Relaxed point defects in W3TeO12 (P1)

Each is one defect in a periodic cell, named by the atoms that it adds and removes. Nearby atoms may have rearranged, and its site needn't be the most stable one. Unless it was free, the lattice is the bulk crystal's, which may come from another functional.

F in place of one O atom (FO47Te4W12, charge +1), loosely relaxed in r2SCAN:
64
Lattice="-10.2951 -0.0003 -0.0007 5.147 -5.0002 7.39 -5.146 5.6231 7.3799" pbc="T T T"
O -9.826 0.315 1.942
O -4.651 0.281 1.933
O -6.625 -0.756 3.481
O -1.488 -0.756 3.474
O -11.375 1.905 3.478
O -6.231 1.901 3.467
W -10.258 0.38 3.664
W -5.108 0.375 3.657
Te -7.72 -2.276 3.848
Te -2.575 -2.272 3.839
O 1.076 -1.153 4.175
O -4.072 -1.146 4.195
O -8.794 1.5 4.172
O -3.661 1.501 4.163
O -7.244 -2.242 5.695
O -2.089 -2.233 5.695
O -5.629 0.436 5.652
O -0.46 0.421 5.652
O -12.391 3.072 5.692
O -7.266 3.11 5.705
O -3.593 -0.571 7.148
O 1.024 -3.28 7.218
O -4.12 -3.241 7.199
O -8.736 -0.603 7.176
O -9.28 2.074 7.202
O -4.148 2.069 7.208
O -13.906 4.7 7.179
F -8.765 4.763 7.17
W -0.233 -4.868 7.429
W -5.194 0.326 7.362
W 0.013 0.278 7.361
W -5.147 5.593 7.359
W 2.531 -2.372 7.543
W -2.699 -2.219 7.51
W -7.758 2.946 7.546
W -2.612 2.93 7.537
O -6.174 -1.078 7.83
O -1.024 -1.112 7.834
O -1.547 1.536 7.844
O -11.328 4.221 7.838
O -6.223 4.237 7.827
O -1.586 -3.749 7.866
O 3.636 -3.728 7.866
O -6.704 1.554 7.873
O -9.83 0.623 9.327
O -4.671 0.611 9.318
O -3.036 -2.033 9.359
O 2.118 -2.029 9.369
O -8.206 3.289 9.355
O -3.026 3.269 9.365
O -6.632 -0.436 10.881
O -1.488 -0.446 10.867
O -11.375 2.215 10.862
O -6.229 2.211 10.86
W -10.259 0.69 11.05
W -5.105 0.688 11.038
Te -7.72 -1.961 11.233
Te -2.573 -1.962 11.235
O -4.078 -0.846 11.55
O 1.076 -0.838 11.565
O -8.797 1.816 11.554
O -3.659 1.807 11.555
O -0.464 0.745 13.039
O -5.597 0.732 13.058

F in place of one O atom (FO47Te4W12, charge -1), loosely relaxed in r2SCAN:
64
Lattice="-10.2951 -0.0003 -0.0007 5.147 -5.0002 7.39 -5.146 5.6231 7.3799" pbc="T T T"
O -4.648 0.221 1.913
O -9.777 0.329 1.912
O -6.726 -0.697 3.448
O -1.504 -0.57 3.404
O -6.223 1.912 3.452
O -11.302 2.003 3.486
W -10.253 0.381 3.635
W -5.11 0.357 3.661
Te -7.714 -2.281 3.832
Te -2.573 -2.28 3.851
O 1.03 -1.2 4.143
O -3.617 1.455 4.121
O -8.766 1.494 4.179
O -4.274 -1.139 4.292
O -0.475 0.377 5.643
O -7.238 -2.238 5.692
O -5.669 0.503 5.672
O -12.401 3.058 5.678
O -7.211 3.117 5.686
O -1.992 -2.243 5.818
O -3.622 -0.575 7.116
O -9.261 2.022 7.09
O -13.904 4.68 7.147
F -8.773 4.764 7.064
O -4.126 -3.257 7.17
O 1.022 -3.286 7.218
O -8.739 -0.633 7.157
O -4.141 2.056 7.209
W -5.142 5.581 7.345
W -0.243 -4.857 7.443
W -5.226 0.345 7.377
W 0.02 0.268 7.351
W 2.543 -2.384 7.526
W -2.718 -2.204 7.516
W -7.782 2.946 7.526
W -2.603 2.926 7.523
O -6.188 -1.09 7.815
O -1.53 1.539 7.827
O -11.333 4.207 7.807
O -6.217 4.228 7.839
O -1.593 -3.767 7.913
O 3.633 -3.748 7.861
O -1.027 -1.088 7.893
O -6.701 1.558 7.929
O -8.348 3.348 9.198
O 2.139 -2.035 9.347
O -4.642 0.528 9.308
O -9.79 0.649 9.299
O -3.022 3.248 9.34
O -3.056 -2.033 9.374
O -1.502 -0.437 10.834
O -6.013 2.254 10.812
O -6.669 -0.388 10.891
O -11.311 2.261 10.869
W -10.249 0.68 11.029
W -5.094 0.684 11.036
Te -7.713 -1.966 11.215
Te -2.561 -1.964 11.243
O 1.018 -0.948 11.515
O -4.058 -0.852 11.579
O -8.794 1.618 11.637
O -3.547 1.741 11.552
O -0.508 0.703 13.042
O -5.602 0.771 13.057

F in place of one O atom (FO47Te4W12, atomic moments summing to 1 μB), loosely relaxed in r2SCAN:
64
Lattice="-10.2951 -0.0003 -0.0007 5.147 -5.0002 7.39 -5.146 5.6231 7.3799" pbc="T T T"
O -4.649 0.238 1.913
O -9.81 0.312 1.924
O -1.516 -0.674 3.443
O -6.677 -0.72 3.462
O -11.34 1.947 3.477
O -6.218 1.907 3.456
W -10.258 0.374 3.647
W -5.102 0.361 3.651
Te -7.715 -2.278 3.835
Te -2.574 -2.276 3.843
O -3.634 1.472 4.132
O -4.161 -1.163 4.236
O 1.042 -1.186 4.152
O -8.78 1.485 4.169
O -0.472 0.397 5.644
O -7.24 -2.243 5.69
O -2.053 -2.234 5.736
O -5.638 0.462 5.654
O -12.396 3.058 5.679
O -7.235 3.1 5.694
O -3.604 -0.569 7.128
O -9.27 2.048 7.149
F -8.77 4.753 7.111
O -4.125 -3.251 7.181
O 1.027 -3.288 7.215
O -8.738 -0.621 7.156
O -4.141 2.06 7.207
O -13.905 4.686 7.157
W 0.015 0.267 7.35
W -5.142 5.585 7.344
W -0.24 -4.855 7.431
W -5.212 0.341 7.365
W 2.543 -2.379 7.53
W -2.718 -2.204 7.51
W -7.771 2.947 7.538
W -2.6 2.927 7.526
O -6.182 -1.083 7.818
O -1.533 1.536 7.834
O -11.335 4.217 7.812
O -6.224 4.234 7.826
O -1.589 -3.75 7.878
O 3.638 -3.74 7.859
O -1.026 -1.106 7.857
O -6.697 1.556 7.893
O -9.806 0.63 9.305
O -4.656 0.568 9.312
O -8.265 3.305 9.297
O -3.019 3.258 9.346
O -3.057 -2.033 9.362
O 2.13 -2.033 9.353
O -1.497 -0.433 10.845
O -6.137 2.241 10.842
O -6.651 -0.412 10.881
O -11.329 2.245 10.864
W -10.253 0.687 11.03
W -5.098 0.684 11.036
Te -7.716 -1.965 11.219
Te -2.565 -1.967 11.237
O 1.051 -0.889 11.537
O -3.601 1.769 11.544
O -4.074 -0.853 11.572
O -8.773 1.725 11.579
O -0.477 0.724 13.031
O -5.597 0.757 13.051
